Relaxed structures: Fm-3m SrF2(110) on P21/c As2S3(010)

2 cells of SrF2(110) on 1 of As2S3(010), with [1-10] along [100]; the film is strained by +4.3% and −0.7% in the plane and −1.5% along its normal. The learned potential PET-MAD placed the film on the substrate, for up to three pairs of terminations. DFT then relaxed up to 6 Å on each side of the interface, with the rest of the substrate held and the rest of the film rigid, and the same atoms of each slab alone.

The interface (16 As, 36 F, 24 S and 18 Sr atoms), relaxed in r2SCAN+rVV10:
94
Lattice="4.2578 0 0 -0.0884 11.4716 0 0 0 50.4" pbc="T T F"
S 0.107 9.723 7.482
S 0.158 4.653 7.577
As 1.598 11.314 8.158
As 1.663 3.079 8.258
S 2.47 7.175 8.482
S 0.378 1.438 9.204
As 3.77 5.612 9.518
As 3.75 8.818 9.46
S 2.23 10.385 10.107
S 2.284 4.006 10.232
S 2.025 7.484 12.289
S 2.08 1.14 12.469
As 0.55 5.888 13.019
As 0.57 2.692 13.143
S 3.926 10.07 13.287
S 1.842 4.334 14.122
As 2.655 8.428 14.266
As 2.724 0.152 14.39
S 4.164 6.875 14.94
S 4.198 1.748 15.12
S -0.028 9.724 17.094
S 0.005 4.596 17.274
As 1.446 11.32 17.824
As 1.515 3.043 17.948
S 2.328 7.137 18.091
S 0.243 1.402 18.927
As 3.599 8.779 19.07
As 3.619 5.584 19.194
S 2.09 10.332 19.744
S 2.145 3.988 19.924
S 1.853 7.589 22.031
S 1.901 1.105 22.128
As 0.36 5.973 22.648
As 0.368 2.678 22.694
S 3.731 10.094 23.463
S 1.625 4.353 23.7
As 2.36 8.359 24.141
As 2.411 0.331 24.203
S 3.981 1.901 24.731
S 3.939 6.787 24.652
F 2.512 8.814 26.784
F 2.588 0.023 26.876
Sr 0.356 10.17 26.95
F 2.343 3.092 26.989
Sr 0.233 4.418 26.969
F 2.331 5.762 26.97
Sr 2.455 1.579 28.841
Sr 2.412 7.281 28.816
F 0.31 8.719 28.835
F 0.374 0.138 28.855
F 0.285 2.957 28.913
F 0.259 5.903 28.898
F 2.483 0.096 30.869
F 2.428 3.026 30.881
Sr 0.294 4.435 30.892
F 2.413 5.847 30.87
F 2.409 8.76 30.854
Sr 0.27 10.165 30.887
F 0.335 0.156 32.878
Sr 2.455 1.564 32.878
F 0.317 2.972 32.878
F 0.291 5.892 32.878
Sr 2.411 7.3 32.878
F 0.273 8.708 32.878
F 2.468 0.104 34.889
F 2.442 3.024 34.889
Sr 0.304 4.432 34.889
F 2.424 5.84 34.889
F 2.397 8.759 34.889
Sr 0.26 10.168 34.889
F 0.335 0.156 36.899
Sr 2.455 1.564 36.899
F 0.317 2.972 36.899
F 0.291 5.892 36.899
Sr 2.411 7.3 36.899
F 0.273 8.708 36.899
F 2.468 0.104 38.923
F 2.441 3.021 38.924
Sr 0.302 4.432 38.887
F 2.424 5.84 38.923
F 2.397 8.757 38.924
Sr 0.258 10.168 38.887
F 0.335 0.161 40.897
F 0.317 2.966 40.898
F 0.291 5.897 40.897
F 0.273 8.702 40.898
Sr 2.453 1.564 40.983
Sr 2.409 7.3 40.983
Sr 0.304 4.431 42.772
Sr 0.259 10.167 42.772
F 2.473 0.013 42.887
F 2.44 3.11 42.894
F 2.429 5.749 42.887
F 2.396 8.845 42.894

The strained slab of Fm-3m SrF2(110) alone (36 F and 18 Sr atoms), relaxed in r2SCAN+rVV10:
54
Lattice="4.2578 0 0 -0.0884 11.4716 0 0 0 30.24" pbc="T T F"
F 2.471 0.017 7.12
F 2.441 3.112 7.114
F 2.429 5.751 7.121
F 2.393 8.848 7.116
Sr 0.304 4.434 7.236
Sr 0.257 10.17 7.235
Sr 2.454 1.567 9.023
Sr 2.406 7.302 9.024
F 0.331 0.164 9.111
F 0.317 2.97 9.11
F 0.289 5.901 9.111
F 0.27 8.705 9.11
F 2.467 0.107 11.087
F 2.44 3.023 11.088
Sr 0.302 4.434 11.122
F 2.424 5.844 11.088
F 2.396 8.758 11.086
Sr 0.256 10.171 11.122
F 0.333 0.159 13.111
Sr 2.453 1.567 13.111
F 0.315 2.975 13.111
F 0.289 5.894 13.111
Sr 2.409 7.303 13.111
F 0.271 8.711 13.111
F 2.466 0.107 15.121
F 2.44 3.026 15.121
Sr 0.302 4.435 15.121
F 2.422 5.843 15.121
F 2.395 8.762 15.121
Sr 0.258 10.171 15.121
F 0.333 0.159 17.131
Sr 2.453 1.567 17.131
F 0.315 2.975 17.131
F 0.289 5.894 17.131
Sr 2.409 7.303 17.131
F 0.271 8.711 17.131
Sr 0.3 4.434 19.119
Sr 0.256 10.17 19.119
F 2.466 0.107 19.155
F 2.439 3.024 19.156
F 2.422 5.843 19.155
F 2.395 8.76 19.156
F 0.333 0.164 21.129
F 0.315 2.969 21.13
F 0.289 5.9 21.129
F 0.271 8.705 21.13
Sr 2.451 1.567 21.215
Sr 2.407 7.303 21.215
Sr 0.302 4.434 23.005
Sr 0.258 10.17 23.005
F 2.471 0.016 23.12
F 2.438 3.112 23.126
F 2.427 5.752 23.12
F 2.394 8.848 23.126
